Relaxed structures from a DFT study of As on Ga's site at the coherent twin boundary on (111) in GaP (F-43m); a rotation twin

They can include metastable forms, forms that only their symmetry keeps from distorting, and reference structures, such as a clean host or a free molecule. Many lattices were held, and may come from another functional. Learned potentials proposed many of the starting structures, and made any amorphous part.

A periodic cell with the fault and a point defect at one site (1 As, 143 Ga and 144 P atoms), relaxed in r2SCAN:
288
Lattice="11.5961 -6.695 0 0 13.3901 0 0 0 37.8991" pbc="T T T"
P 9.654 -3.344 2.329
P 3.871 -0.005 2.346
P 7.733 -0.002 2.348
P 1.936 3.346 2.346
P 9.668 3.344 2.349
P 5.814 3.351 2.329
P 0.003 6.69 2.349
P 3.869 6.69 2.348
P 7.735 6.693 2.349
P 1.936 10.024 2.329
P 5.8 10.039 2.349
P 0.002 13.386 2.346
Ga 7.734 -4.466 3.138
Ga 11.585 -4.458 3.106
Ga 5.803 -1.12 3.139
Ga 9.665 -1.119 3.138
Ga 3.883 2.237 3.106
Ga 7.735 2.229 3.138
Ga 1.936 5.577 3.139
Ga 5.803 5.576 3.138
Ga 9.665 5.575 3.139
Ga 0.004 8.922 3.138
Ga 3.868 8.922 3.137
Ga 1.937 12.254 3.106
P 11.486 -4.4 5.456
P 5.803 -1.12 5.508
P 9.656 -1.108 5.506
P 7.748 2.233 5.506
P 3.981 2.293 5.457
P 1.936 5.577 5.508
P 5.812 5.585 5.506
P 9.667 5.576 5.508
P 0.001 8.909 5.506
P 3.872 8.908 5.506
P 7.72 8.928 5.507
P 1.937 12.14 5.456
Ga 7.736 -2.235 6.299
Ga 11.587 -2.207 6.301
As 1.936 1.113 6.298
Ga 5.831 1.109 6.301
Ga 9.667 1.113 6.297
Ga 11.583 4.436 6.301
Ga 3.881 4.487 6.301
Ga 7.734 4.46 6.299
Ga 1.937 7.809 6.299
Ga 5.801 7.807 6.297
Ga 9.637 7.805 6.301
Ga 3.887 11.13 6.301
P 9.666 -5.581 8.668
P 7.734 -2.233 8.667
P 5.803 1.114 8.668
P 9.667 1.113 8.665
P 0.002 4.461 8.668
P 3.87 4.461 8.668
P 7.735 4.461 8.667
P 1.937 7.807 8.667
P 5.802 7.808 8.665
P 0.004 11.155 8.667
P 3.869 11.154 8.668
P 1.937 1.114 8.809
Ga 9.665 -3.348 9.464
Ga 3.889 -0.014 9.49
Ga 7.737 -0.001 9.462
Ga 5.803 3.346 9.465
Ga 9.667 3.343 9.462
Ga 1.936 3.368 9.49
Ga 0.002 6.694 9.463
Ga 3.871 6.694 9.463
Ga 7.733 6.693 9.462
Ga 11.581 6.682 9.49
Ga 1.937 10.038 9.464
Ga 5.802 10.038 9.463
P 5.802 -3.35 11.842
P 9.667 -3.35 11.844
P 7.735 -0.002 11.841
P 5.799 3.345 11.844
P 9.665 3.345 11.841
P 0.002 6.695 11.842
P 3.868 6.695 11.841
P 7.732 6.693 11.841
P 1.935 10.042 11.844
P 3.879 -0.008 11.862
P 1.935 3.359 11.863
P 11.588 6.687 11.862
Ga 7.734 -2.234 12.632
Ga 11.595 -2.228 12.642
Ga 1.935 1.114 12.625
Ga 5.807 1.114 12.642
Ga 9.666 1.114 12.632
Ga 3.872 4.468 12.642
Ga 7.733 4.461 12.632
Ga 1.935 7.81 12.632
Ga 5.801 7.809 12.632
Ga 9.659 7.81 12.642
Ga -0.001 11.15 12.642
Ga 3.87 11.15 12.642
P 9.663 -5.578 15.004
P 7.732 -2.232 14.998
P 11.595 -2.231 15.005
P 1.934 1.115 14.994
P 5.803 1.117 15.004
P 9.665 1.115 14.998
P 3.87 4.464 15.004
P 7.733 4.463 14.998
P 1.934 7.809 14.998
P 5.8 7.81 14.998
P 0.002 11.154 15.004
P 3.867 11.154 15.004
Ga 7.73 -4.463 15.789
Ga 1.934 -1.116 15.786
Ga 5.8 -1.116 15.787
Ga 9.662 -1.116 15.789
Ga 0.003 2.231 15.786
Ga 3.866 2.23 15.786
Ga 7.735 2.232 15.789
Ga 1.934 5.579 15.787
Ga 5.802 5.58 15.789
Ga 9.665 5.578 15.787
Ga 0.002 8.923 15.789
Ga 3.866 8.923 15.789
P 7.731 -4.463 18.154
P 1.934 -1.116 18.152
P 5.799 -1.116 18.153
P 9.663 -1.116 18.154
P 0.001 2.231 18.152
P 3.866 2.231 18.152
P 7.733 2.232 18.155
P 1.934 5.579 18.153
P 5.8 5.58 18.154
P 9.664 5.579 18.153
P 0.001 8.925 18.154
P 3.866 8.925 18.154
Ga 5.798 -3.348 18.942
Ga 9.664 -3.348 18.94
Ga 0.001 0 18.941
Ga 3.866 0 18.94
Ga 7.731 0 18.942
Ga 1.933 3.347 18.94
Ga 5.799 3.347 18.94
Ga 9.665 3.347 18.942
Ga 0 6.694 18.942
Ga 3.866 6.694 18.942
Ga 7.732 6.695 18.942
Ga 1.933 10.042 18.94
P 5.797 -3.347 21.307
P 9.663 -3.347 21.306
P 0 0.001 21.306
P 3.865 0.001 21.306
P 7.73 0.001 21.307
P 1.932 3.348 21.306
P 5.798 3.348 21.306
P 9.663 3.348 21.307
P 0 6.695 21.307
P 3.865 6.695 21.307
P 7.731 6.696 21.307
P 1.932 10.043 21.306
Ga 9.663 -5.578 22.094
Ga 3.864 -2.231 22.094
Ga 7.73 -2.231 22.094
Ga 1.932 1.117 22.094
Ga 5.797 1.117 22.094
Ga 9.663 1.117 22.094
Ga -0.001 4.464 22.094
Ga 3.865 4.464 22.094
Ga 7.73 4.464 22.094
Ga 1.932 7.812 22.094
Ga 5.797 7.812 22.094
Ga 0 11.159 22.094
P 9.662 -5.578 24.46
P 3.864 -2.23 24.46
P 7.73 -2.23 24.46
P 1.932 1.117 24.459
P 5.797 1.117 24.46
P 9.662 1.117 24.46
P -0.001 4.465 24.46
P 3.864 4.465 24.46
P 7.73 4.465 24.46
P 1.932 7.812 24.46
P 5.797 7.812 24.46
P -0.001 11.16 24.46
Ga 7.73 -4.462 25.247
Ga 11.595 -4.462 25.247
Ga 1.932 -1.115 25.247
Ga 5.797 -1.114 25.247
Ga 9.662 -1.115 25.247
Ga 3.864 2.233 25.247
Ga 7.73 2.233 25.247
Ga 1.932 5.58 25.247
Ga 5.797 5.581 25.247
Ga 9.662 5.58 25.247
Ga -0.001 8.928 25.247
Ga 3.864 8.928 25.247
P 7.73 -4.462 27.612
P 11.595 -4.462 27.611
P 1.932 -1.115 27.611
P 5.797 -1.115 27.612
P 9.662 -1.115 27.612
P 3.864 2.233 27.611
P 7.73 2.233 27.612
P 1.932 5.58 27.612
P 5.797 5.58 27.612
P 9.662 5.58 27.612
P -0.001 8.928 27.612
P 3.864 8.928 27.612
Ga 5.797 -3.347 28.404
Ga 9.662 -3.347 28.405
Ga -0.001 0.001 28.404
Ga 3.864 0.001 28.404
Ga 7.73 0.001 28.404
Ga 11.595 0.001 28.404
Ga 1.932 3.348 28.404
Ga 5.797 3.348 28.405
Ga 9.662 3.348 28.404
Ga 3.864 6.696 28.404
Ga 7.73 6.696 28.404
Ga 1.931 10.043 28.405
P 5.797 -3.348 30.782
P 9.663 -3.347 30.783
P 0 0.001 30.781
P 3.864 0.001 30.781
P 7.73 0 30.781
P 1.932 3.347 30.781
P 5.798 3.348 30.783
P 9.663 3.348 30.781
P -0.001 6.695 30.782
P 3.865 6.695 30.781
P 7.73 6.695 30.781
P 1.932 10.043 30.783
Ga 7.73 -4.463 31.572
Ga 1.933 -1.116 31.572
Ga 5.797 -1.115 31.569
Ga 9.663 -1.115 31.572
Ga 0 2.232 31.572
Ga 3.865 2.232 31.572
Ga 7.731 2.232 31.572
Ga 1.933 5.578 31.569
Ga 5.798 5.58 31.571
Ga 9.664 5.58 31.569
Ga -0.001 8.927 31.571
Ga 3.865 8.927 31.572
P 7.731 -4.464 33.936
P 1.933 -1.117 33.936
P 5.796 -1.116 33.932
P 9.663 -1.116 33.936
P 0.001 2.23 33.936
P 3.866 2.231 33.936
P 7.732 2.231 33.936
P 1.933 5.576 33.932
P 5.799 5.579 33.936
P 9.666 5.579 33.932
P 0 8.925 33.936
P 3.866 8.925 33.936
Ga 9.664 -5.58 34.723
Ga 3.866 -2.233 34.723
Ga 7.728 -2.231 34.719
Ga 1.934 1.115 34.725
Ga 5.799 1.114 34.722
Ga 9.664 1.115 34.725
Ga 0.001 4.462 34.723
Ga 3.866 4.463 34.722
Ga 7.735 4.464 34.719
Ga 1.933 7.806 34.719
Ga 5.799 7.809 34.725
Ga 0 11.157 34.723
P 9.665 -5.581 37.089
P 7.726 -2.23 37.083
P 1.935 1.113 37.092
P 5.8 1.114 37.088
P 9.666 1.113 37.092
P 0.001 4.461 37.089
P 3.868 4.461 37.088
P 7.74 4.465 37.083
P 1.935 7.8 37.083
P 5.8 7.808 37.092
P 0.003 11.155 37.088
P 3.867 11.155 37.088
Ga 9.657 -3.345 37.866
Ga 3.869 -0.003 37.877
Ga 7.732 -0.001 37.879
Ga 1.935 3.347 37.877
Ga 5.809 3.35 37.865
Ga 9.667 3.346 37.88
Ga 0.002 6.691 37.88
Ga 3.868 6.691 37.879
Ga 7.734 6.694 37.88
Ga 1.935 10.03 37.866
Ga 5.799 10.041 37.88
Ga 0.001 13.387 37.878

A periodic cell with the fault and a point defect at one site (1 As, 143 Ga and 144 P atoms), relaxed in r2SCAN:
288
Lattice="11.5961 -6.695 0 0 13.3901 0 0 0 37.8991" pbc="T T T"
P 5.798 -3.348 2.349
P 9.665 -3.348 2.348
P 3.866 0 2.35
P 7.731 -0.001 2.35
P 1.934 3.347 2.35
P 5.798 3.347 2.35
P 9.663 3.347 2.348
P 0.001 6.694 2.348
P 3.866 6.694 2.35
P 7.731 6.694 2.348
P 1.934 10.043 2.348
P 0.001 0 2.35
Ga 7.732 -4.464 3.133
Ga 1.934 -1.116 3.138
Ga 5.799 -1.116 3.137
Ga 9.664 -1.117 3.137
Ga 0.001 2.231 3.138
Ga 3.866 2.231 3.138
Ga 7.732 2.231 3.137
Ga 1.934 5.578 3.138
Ga 5.799 5.579 3.138
Ga 9.664 5.578 3.137
Ga 0.001 8.926 3.133
Ga 3.866 8.926 3.137
P 7.732 -4.465 5.497
P 1.935 -1.117 5.504
P 5.8 -1.117 5.504
P 9.665 -1.117 5.502
P 0.002 2.23 5.504
P 3.867 2.23 5.504
P 7.733 2.231 5.504
P 1.935 5.578 5.504
P 5.8 5.578 5.504
P 9.665 5.578 5.502
P 0.002 8.926 5.497
P 3.867 8.926 5.503
Ga 9.663 -5.579 6.287
Ga 3.867 -2.233 6.291
Ga 7.733 -2.235 6.287
Ga 1.935 1.115 6.292
Ga 5.8 1.114 6.292
Ga 9.667 1.116 6.287
Ga 0.001 4.462 6.291
Ga 3.867 4.462 6.292
Ga 7.733 4.463 6.291
Ga 1.933 7.811 6.288
Ga 5.802 7.811 6.287
Ga 0.002 11.155 6.287
P 3.867 -2.234 8.657
P 7.734 -2.237 8.651
P 1.932 1.113 8.658
P 5.803 1.113 8.657
P 9.67 1.116 8.651
P 0.001 4.463 8.656
P 3.867 4.465 8.658
P 7.733 4.463 8.656
P 1.931 7.813 8.651
P 5.803 7.813 8.652
P 9.66 7.811 8.651
P 0.001 11.153 8.651
Ga 3.868 -0.002 9.448
Ga 7.742 -0.006 9.438
Ga 1.933 3.347 9.448
Ga 5.801 3.347 9.448
Ga 3.867 6.704 9.438
Ga 11.589 6.689 9.438
Ga 5.801 -3.348 9.451
Ga 9.666 -3.35 9.451
Ga 9.665 3.346 9.451
Ga 0.003 6.694 9.451
Ga 7.731 6.694 9.451
Ga 1.934 10.043 9.451
P 5.8 -3.347 11.831
P 9.665 -3.35 11.83
P 3.866 -0.003 11.828
P 7.745 -0.008 11.811
P 1.931 3.348 11.827
P 5.801 3.348 11.828
P 9.664 3.345 11.831
P 0.003 6.695 11.83
P 3.866 6.71 11.812
P 7.73 6.695 11.831
P 11.583 6.687 11.812
P 1.932 10.043 11.831
Ga 7.733 -2.233 12.622
Ga 11.595 -2.231 12.622
Ga 1.919 1.107 12.589
Ga 5.813 1.106 12.589
Ga 9.665 1.114 12.622
Ga 3.866 4.479 12.589
Ga 7.733 4.464 12.622
Ga 1.934 7.812 12.622
Ga 5.798 7.811 12.623
Ga 9.663 7.809 12.623
Ga -0.001 11.157 12.623
Ga 3.866 11.156 12.622
P 1.823 1.055 14.938
P 5.906 1.053 14.938
P 3.864 4.589 14.938
P 3.864 -2.232 14.989
P 7.74 -2.241 14.989
P 11.594 -2.23 14.989
P 9.676 1.113 14.989
P 7.731 4.465 14.989
P 11.586 4.455 14.989
P 1.928 7.826 14.989
P 5.8 7.825 14.99
P 9.649 7.808 14.989
Ga 7.73 -4.463 15.781
Ga 11.567 -4.458 15.783
Ga 5.808 -1.142 15.783
Ga 9.661 -1.115 15.781
As 3.864 2.233 15.788
Ga 7.758 2.236 15.783
Ga 1.914 5.603 15.783
Ga 5.814 5.602 15.784
Ga 9.663 5.58 15.781
Ga -0.001 8.928 15.781
Ga 3.864 8.926 15.781
Ga 1.921 12.249 15.783
P 9.661 -1.114 18.149
P 9.66 5.581 18.149
P 3.862 8.93 18.149
P 7.728 -4.462 18.15
P 11.592 -4.461 18.151
P 1.93 -1.115 18.151
P 5.795 -1.115 18.151
P 7.729 2.234 18.151
P 11.593 2.234 18.15
P 1.929 5.582 18.151
P 5.796 5.582 18.151
P 3.862 2.234 18.312
Ga 11.592 -6.694 18.94
Ga 5.796 -3.347 18.942
Ga 9.658 -3.345 18.942
Ga 7.729 0.001 18.94
Ga 11.591 0.003 18.942
Ga 9.662 3.35 18.942
Ga 3.862 6.699 18.94
Ga 7.729 6.699 18.942
Ga 1.928 10.043 18.942
Ga 3.863 -0.022 18.972
Ga 1.909 3.362 18.972
Ga 5.815 3.361 18.972
P 11.592 -6.693 21.307
P 9.659 -3.344 21.309
P 3.862 -0.012 21.332
P 7.727 0.002 21.307
P 11.591 0.002 21.309
P 1.916 3.357 21.332
P 5.807 3.357 21.331
P 9.661 3.351 21.309
P 3.862 6.697 21.307
P 7.729 6.697 21.309
P 1.93 10.043 21.309
P 5.794 10.043 21.309
Ga 9.66 -5.576 22.097
Ga 7.726 -2.23 22.097
Ga 11.583 -2.224 22.114
Ga 1.928 1.117 22.1
Ga 5.795 1.117 22.1
Ga 9.659 1.119 22.097
Ga 3.861 4.467 22.1
Ga 7.736 4.471 22.114
Ga 11.594 4.465 22.097
Ga 1.928 7.812 22.097
Ga 5.795 7.811 22.097
Ga 3.862 11.15 22.114
P 9.66 -5.576 24.464
P 7.726 -2.229 24.464
P 11.587 -2.226 24.476
P 1.927 1.117 24.466
P 5.795 1.118 24.466
P 9.658 1.119 24.464
P 3.861 4.467 24.466
P 7.732 4.469 24.476
P 11.593 4.466 24.464
P 1.928 7.812 24.464
P 5.794 7.812 24.464
P 3.861 11.154 24.476
Ga 7.726 -4.461 25.252
Ga 11.591 -4.461 25.254
Ga 1.928 -1.115 25.255
Ga 5.794 -1.114 25.254
Ga 9.654 -1.111 25.258
Ga 3.861 2.234 25.252
Ga 7.727 2.234 25.255
Ga 11.592 2.234 25.251
Ga 1.928 5.582 25.255
Ga 5.794 5.582 25.255
Ga 9.663 5.584 25.258
Ga 3.861 8.924 25.258
P 7.727 -4.462 27.617
P 11.592 -4.462 27.619
P 1.929 -1.115 27.619
P 5.795 -1.114 27.619
P 9.658 -1.114 27.621
P 3.861 2.233 27.617
P 7.727 2.233 27.62
P 11.592 2.233 27.617
P 1.929 5.581 27.619
P 5.794 5.581 27.619
P 9.662 5.582 27.622
P 3.862 8.925 27.622
Ga 11.593 -6.693 28.415
Ga 5.794 -3.347 28.411
Ga 9.659 -3.346 28.411
Ga 3.862 0.001 28.411
Ga 7.726 0.002 28.414
Ga 11.592 0.002 28.411
Ga 1.929 3.349 28.411
Ga 5.794 3.349 28.411
Ga 9.66 3.349 28.411
Ga 3.861 6.695 28.414
Ga 7.727 6.697 28.411
Ga 1.929 10.043 28.411
P 11.594 -6.694 30.791
P 5.795 -3.346 30.789
P 9.66 -3.347 30.789
P 3.862 0.001 30.789
P 7.727 0.001 30.791
P 11.593 0.001 30.789
P 1.93 3.349 30.789
P 5.795 3.349 30.789
P 9.66 3.349 30.789
P 3.862 6.696 30.791
P 7.728 6.696 30.789
P 1.93 10.044 30.789
Ga 7.728 -4.462 31.579
Ga 11.593 -4.462 31.579
Ga 1.93 -1.115 31.579
Ga 5.795 -1.115 31.578
Ga 9.661 -1.115 31.578
Ga 3.862 2.233 31.578
Ga 7.728 2.233 31.579
Ga 11.593 2.233 31.578
Ga 1.93 5.58 31.579
Ga 5.795 5.58 31.579
Ga 9.66 5.58 31.578
Ga 3.862 8.928 31.578
P 7.729 -4.463 33.943
P 11.594 -4.463 33.943
P 1.931 -1.115 33.943
P 5.796 -1.116 33.943
P 9.662 -1.115 33.942
P 3.864 2.232 33.942
P 7.729 2.232 33.943
P 11.594 2.232 33.942
P 1.931 5.58 33.943
P 5.796 5.579 33.943
P 9.662 5.58 33.942
P 3.864 8.927 33.942
Ga 9.662 -5.579 34.729
Ga 3.863 -2.231 34.729
Ga 7.729 -2.231 34.729
Ga 11.595 -2.231 34.729
Ga 1.931 1.117 34.729
Ga 5.796 1.116 34.729
Ga 9.662 1.116 34.729
Ga 3.863 4.464 34.729
Ga 7.729 4.464 34.729
Ga 11.594 4.464 34.729
Ga 1.931 7.811 34.729
Ga 5.796 7.811 34.729
P 9.663 -5.579 37.095
P 3.865 -2.231 37.095
P 7.73 -2.232 37.095
P 1.932 1.116 37.095
P 5.797 1.116 37.095
P 9.663 1.116 37.095
P 0 4.463 37.095
P 3.865 4.463 37.095
P 7.73 4.463 37.095
P 1.932 7.811 37.095
P 5.797 7.811 37.095
P -0.001 11.159 37.095
Ga 5.797 -3.347 37.882
Ga 9.663 -3.347 37.882
Ga 0 0 37.883
Ga 3.865 0 37.883
Ga 7.73 0 37.883
Ga 1.932 3.348 37.883
Ga 5.798 3.348 37.883
Ga 9.663 3.348 37.882
Ga 0 6.695 37.882
Ga 3.865 6.695 37.883
Ga 7.73 6.695 37.882
Ga 1.932 10.043 37.882

A periodic cell with the fault and a point defect at one site (1 As, 143 Ga and 144 P atoms), relaxed in r2SCAN:
288
Lattice="11.5961 -6.695 0 0 13.3901 0 0 0 37.8991" pbc="T T T"
P 9.647 -3.346 2.349
P 3.859 -0.127 2.301
P 1.823 3.404 2.303
P 5.904 3.409 2.297
P 1.926 10.025 2.349
P 5.797 10.026 2.35
P 7.726 -0.004 2.351
P 11.582 0.005 2.35
P 9.674 3.347 2.351
P 3.861 6.692 2.351
P 7.736 6.703 2.351
P 11.589 6.69 2.351
Ga 11.564 -4.471 3.146
Ga 5.81 -1.141 3.144
Ga 9.659 -1.119 3.143
Ga 7.755 2.225 3.145
Ga 11.593 2.228 3.143
Ga 1.918 5.601 3.145
Ga 5.805 5.603 3.145
Ga 9.657 5.575 3.143
Ga 3.862 8.924 3.143
Ga 7.727 8.925 3.142
Ga 1.91 12.248 3.146
As 3.863 2.228 3.152
P 11.588 -4.468 5.513
P 5.792 -1.12 5.512
P 9.657 -1.12 5.511
P 7.726 2.228 5.512
P 11.59 2.227 5.512
P 1.926 5.575 5.513
P 5.792 5.576 5.513
P 9.658 5.575 5.511
P 3.859 8.922 5.511
P 7.724 8.923 5.512
P 1.925 12.269 5.513
P 3.857 2.227 5.673
Ga 7.726 -2.236 6.303
Ga 11.589 -2.235 6.302
Ga 1.905 1.099 6.333
Ga 5.812 1.1 6.332
Ga 9.659 1.111 6.303
Ga 3.859 4.483 6.333
Ga 7.726 4.46 6.303
Ga 11.589 4.457 6.303
Ga 1.927 7.808 6.303
Ga 5.792 7.809 6.303
Ga 9.654 7.807 6.303
Ga 3.859 11.153 6.302
P 7.729 -2.235 8.669
P 11.591 -2.234 8.668
P 1.915 1.105 8.691
P 5.806 1.106 8.691
P 9.66 1.111 8.669
P 3.861 4.475 8.691
P 7.726 4.46 8.668
P 11.589 4.46 8.669
P 1.929 7.81 8.669
P 5.792 7.809 8.669
P 9.657 7.806 8.669
P 3.861 11.155 8.668
Ga 9.659 -3.353 9.462
Ga 3.861 -0.004 9.464
Ga 7.736 -0.008 9.479
Ga 11.594 -0.002 9.463
Ga 1.927 3.345 9.464
Ga 5.794 3.345 9.466
Ga 9.659 3.342 9.462
Ga 3.861 6.703 9.48
Ga 7.724 6.693 9.462
Ga 11.581 6.686 9.479
Ga 1.927 10.041 9.462
Ga 5.795 10.041 9.463
P 9.661 -3.351 11.84
P 3.862 -0.003 11.843
P 11.594 -0.002 11.841
P 1.929 3.346 11.843
P 5.795 3.346 11.844
P 9.659 3.344 11.841
P 7.726 6.693 11.841
P 1.929 10.042 11.841
P 5.796 10.041 11.841
P 7.732 -0.005 11.853
P 3.862 6.699 11.853
P 11.588 6.69 11.852
Ga 7.729 -2.237 12.636
Ga 11.592 -2.234 12.632
Ga 1.928 1.113 12.632
Ga 5.795 1.113 12.633
Ga 9.663 1.114 12.636
Ga 3.861 4.462 12.633
Ga 7.728 4.461 12.632
Ga 11.591 4.458 12.636
Ga 1.927 7.812 12.636
Ga 5.796 7.811 12.636
Ga 9.656 7.809 12.636
Ga 3.862 11.156 12.632
P 7.729 -2.233 14.999
P 11.594 -2.231 14.996
P 1.931 1.116 14.996
P 5.796 1.116 14.997
P 9.663 1.116 15
P 3.863 4.463 14.997
P 7.729 4.464 14.997
P 11.594 4.462 14.999
P 1.929 7.812 15
P 5.797 7.812 15
P 9.66 7.811 14.999
P 3.863 11.158 14.996
Ga 11.594 -4.463 15.783
Ga 5.796 -1.116 15.784
Ga 9.661 -1.116 15.785
Ga 3.863 2.231 15.784
Ga 7.729 2.232 15.784
Ga 11.594 2.232 15.789
Ga 1.93 5.579 15.784
Ga 5.796 5.579 15.784
Ga 9.661 5.579 15.785
Ga 3.863 8.926 15.785
Ga 7.729 8.926 15.789
Ga 1.931 12.274 15.784
P 11.595 -4.462 18.149
P 1.932 -1.115 18.15
P 5.797 -1.115 18.15
P 3.864 2.232 18.15
P 7.729 2.233 18.15
P 1.931 5.58 18.15
P 5.797 5.58 18.15
P 7.729 -4.463 18.153
P 9.662 -1.115 18.151
P 11.595 2.233 18.153
P 9.662 5.58 18.151
P 3.864 8.928 18.151
Ga 11.595 -6.694 18.938
Ga 5.796 -3.347 18.939
Ga 9.662 -3.347 18.938
Ga 3.864 0.001 18.937
Ga 7.729 0.001 18.937
Ga 11.595 0 18.939
Ga 1.931 3.348 18.937
Ga 5.796 3.348 18.938
Ga 9.661 3.348 18.938
Ga 3.864 6.695 18.937
Ga 7.729 6.695 18.938
Ga 1.931 10.044 18.938
P 5.799 -3.346 21.305
P 9.665 -3.346 21.304
P 0.001 0.002 21.304
P 3.867 0.001 21.303
P 7.732 0.001 21.303
P 1.934 3.349 21.303
P 5.799 3.349 21.304
P 9.664 3.349 21.304
P 0.001 6.697 21.305
P 3.867 6.696 21.304
P 7.732 6.696 21.304
P 1.934 10.044 21.304
Ga 9.664 -5.578 22.091
Ga 3.866 -2.23 22.091
Ga 7.732 -2.23 22.091
Ga 1.934 1.117 22.091
Ga 5.799 1.117 22.091
Ga 9.664 1.117 22.092
Ga 0.001 4.464 22.091
Ga 3.866 4.465 22.091
Ga 7.732 4.465 22.092
Ga 1.934 7.812 22.092
Ga 5.799 7.812 22.092
Ga 0.001 11.16 22.091
P 9.666 -5.578 24.457
P 3.868 -2.23 24.457
P 7.733 -2.23 24.457
P 1.935 1.118 24.457
P 5.801 1.117 24.457
P 9.666 1.117 24.458
P 0.003 4.465 24.457
P 3.868 4.465 24.457
P 7.733 4.465 24.457
P 1.935 7.812 24.458
P 5.801 7.812 24.457
P 0.002 11.16 24.457
Ga 7.733 -4.462 25.244
Ga 1.936 -1.115 25.244
Ga 5.8 -1.114 25.244
Ga 9.666 -1.115 25.245
Ga 0.002 2.234 25.244
Ga 3.868 2.233 25.245
Ga 7.733 2.233 25.245
Ga 1.935 5.58 25.244
Ga 5.801 5.581 25.245
Ga 9.665 5.58 25.244
Ga 0.002 8.928 25.244
Ga 3.868 8.928 25.245
P 7.733 -4.462 27.609
P 1.936 -1.115 27.608
P 5.8 -1.115 27.609
P 9.665 -1.115 27.609
P 0.002 2.234 27.608
P 3.868 2.233 27.61
P 7.733 2.233 27.61
P 1.934 5.58 27.609
P 5.801 5.58 27.609
P 9.665 5.58 27.609
P 0.002 8.928 27.609
P 3.867 8.928 27.609
Ga 5.8 -3.347 28.402
Ga 9.665 -3.347 28.402
Ga 0.003 0.001 28.399
Ga 3.867 0.001 28.402
Ga 7.732 0.001 28.4
Ga 1.935 3.348 28.402
Ga 5.8 3.349 28.404
Ga 9.666 3.348 28.403
Ga 0.002 6.697 28.402
Ga 3.867 6.695 28.4
Ga 7.733 6.696 28.403
Ga 1.935 10.044 28.402
P 5.8 -3.347 30.78
P 9.665 -3.347 30.78
P 0.004 0.002 30.775
P 3.867 0.001 30.78
P 7.731 0.002 30.777
P 1.935 3.348 30.78
P 5.8 3.348 30.781
P 9.666 3.348 30.78
P 0.002 6.696 30.78
P 3.867 6.694 30.777
P 7.733 6.696 30.78
P 1.935 10.043 30.78
Ga 7.733 -4.463 31.571
Ga 1.935 -1.115 31.569
Ga 5.8 -1.115 31.568
Ga 9.663 -1.113 31.566
Ga 0.002 2.232 31.569
Ga 3.867 2.232 31.571
Ga 7.733 2.232 31.569
Ga 1.935 5.58 31.568
Ga 5.8 5.581 31.569
Ga 9.669 5.582 31.564
Ga 0.002 8.928 31.571
Ga 3.868 8.924 31.565
P 7.731 -4.464 33.936
P 1.933 -1.117 33.933
P 5.798 -1.118 33.932
P 9.657 -1.113 33.929
P 0 2.231 33.933
P 3.865 2.231 33.936
P 7.731 2.232 33.934
P 1.932 5.578 33.932
P 5.799 5.578 33.934
P 9.67 5.582 33.927
P 0 8.926 33.936
P 3.866 8.918 33.928
Ga 9.664 -5.579 34.723
Ga 7.73 -2.232 34.723
Ga 11.589 -2.228 34.711
Ga 1.932 1.115 34.721
Ga 5.799 1.114 34.721
Ga 9.663 1.116 34.724
Ga 3.865 4.464 34.721
Ga 7.74 4.468 34.71
Ga 1.933 7.809 34.723
Ga 5.799 7.809 34.724
Ga 3.866 11.148 34.71
Ga 0.002 11.158 34.723
P 7.727 -2.234 37.091
P 11.582 -2.228 37.074
P 1.928 1.111 37.09
P 5.797 1.112 37.088
P 9.66 1.114 37.092
P 3.863 4.463 37.088
P 7.74 4.468 37.072
P 11.594 4.46 37.091
P 1.93 7.807 37.091
P 5.796 7.807 37.092
P 9.66 7.809 37.091
P 3.863 11.141 37.073
Ga 3.863 -0.019 37.849
Ga 1.917 3.352 37.85
Ga 5.81 3.353 37.847
Ga 9.66 -3.349 37.88
Ga 7.729 -0.003 37.881
Ga 11.593 -0.002 37.881
Ga 9.661 3.346 37.881
Ga 3.863 6.694 37.881
Ga 7.729 6.693 37.881
Ga 11.591 6.691 37.882
Ga 1.93 10.038 37.88
Ga 5.796 10.039 37.881
